Relaxed structures: Im-3m Li(111) on P6/mmm NdGa2(0001)

3 cells of Li(111) on 4 of NdGa2(0001), with [11-2] along [11-20]; the film is strained by −0.5% and −0.5% in the plane and +0.4% along its normal. The learned potential PET-MAD placed the film on the substrate, for up to three pairs of terminations. DFT then relaxed up to 6 Å on each side of the interface, with the rest of the substrate held and the rest of the film rigid, and the same atoms of each slab alone.

The strained slab of Im-3m Li(111) alone (Li36), relaxed in r2SCAN+rVV10:
36
Lattice="8.464 0 0 -4.232 7.33 0 0 0 25.6" pbc="T T F"
Li 2.134 0.038 7.21
Li 6.366 2.483 7.21
Li 2.131 4.933 7.21
Li 4.951 0.039 8.469
Li 0.72 2.479 8.464
Li 4.95 4.923 8.466
Li 7.774 0.04 9.175
Li 3.541 2.484 9.172
Li -0.69 4.925 9.17
Li 2.133 0.04 10.238
Li 6.361 2.486 10.239
Li 2.128 4.926 10.237
Li 4.947 0.03 11.289
Li 0.714 2.476 11.286
Li 4.941 4.922 11.288
Li 7.764 0.035 12.209
Li 3.534 2.474 12.205
Li -0.702 4.918 12.205
Li 2.123 0.041 13.32
Li 6.355 2.485 13.32
Li 2.123 4.928 13.32
Li 4.948 0.043 14.196
Li 0.716 2.487 14.196
Li 4.948 4.93 14.196
Li 7.769 0.046 15.33
Li 3.537 2.49 15.33
Li -0.695 4.933 15.33
Li 2.122 0.045 16.354
Li 6.354 2.489 16.354
Li 2.122 4.932 16.354
Li 4.945 0.052 17.018
Li 0.713 2.496 17.018
Li 4.945 4.939 17.018
Li 7.764 0.054 18.372
Li 3.532 2.497 18.372
Li -0.7 4.94 18.372

The interface (Ga24Li36Nd12), relaxed in r2SCAN+rVV10:
72
Lattice="8.464 0 0 -4.232 7.33 0 0 0 38.4" pbc="T T F"
Ga 2.119 1.212 7.25
Ga 6.351 1.212 7.25
Ga 0.002 2.433 7.25
Ga 4.234 2.433 7.25
Ga 0.003 4.877 7.25
Ga 4.235 4.877 7.25
Ga -2.114 6.098 7.25
Ga 2.118 6.098 7.25
Nd -2.109 3.663 9.199
Nd 2.123 3.663 9.199
Nd -4.225 7.328 9.199
Nd 0.007 7.328 9.199
Ga 2.116 1.222 11.426
Ga 6.348 1.222 11.426
Ga 0 2.443 11.426
Ga 4.232 2.443 11.426
Ga 0 4.887 11.426
Ga 4.232 4.887 11.426
Ga -2.116 6.108 11.426
Ga 2.116 6.108 11.426
Nd 8.458 0.005 13.53
Nd -2.115 3.671 13.524
Nd 2.12 3.664 13.528
Nd -0.008 7.325 13.534
Ga 6.353 1.219 15.638
Ga 4.243 4.89 15.649
Ga 2.125 1.216 15.663
Ga 0.016 4.88 15.666
Ga 0 2.423 15.8
Ga 4.226 2.46 15.799
Ga -2.087 6.106 15.812
Ga 2.126 6.108 15.831
Nd 4.321 0.13 17.804
Nd 6.354 3.641 17.769
Nd 1.996 3.659 17.8
Nd -4.151 7.213 17.802
Li -0.922 1.658 20.323
Li 4.02 3.674 20.321
Li -0.972 5.724 20.302
Li 2.124 6.122 20.638
Li 2.115 1.253 20.679
Li 4.852 1.067 21.674
Li -2.111 3.675 21.659
Li 0.876 3.716 21.676
Li -3.614 6.282 21.677
Li 3.616 3.714 23.145
Li -0.737 1.331 23.151
Li -0.783 6.024 23.159
Li 2.12 1.258 23.77
Li 2.102 6.143 23.771
Li 6.314 3.648 24.294
Li 4.892 1.191 24.92
Li 0.733 3.688 24.914
Li -3.557 6.17 24.916
Li 7.74 1.237 26.147
Li 3.508 3.68 26.147
Li -0.724 6.124 26.147
Li 2.101 1.239 27.022
Li 6.333 3.683 27.022
Li 2.101 6.126 27.022
Li 4.922 1.242 28.156
Li 0.69 3.685 28.156
Li 4.922 6.129 28.156
Li 7.74 1.241 29.18
Li 3.508 3.684 29.18
Li -0.724 6.128 29.18
Li 2.099 1.248 29.844
Li 6.331 3.691 29.844
Li 2.099 6.135 29.844
Li 4.917 1.25 31.198
Li 0.685 3.693 31.198
Li 4.917 6.136 31.198
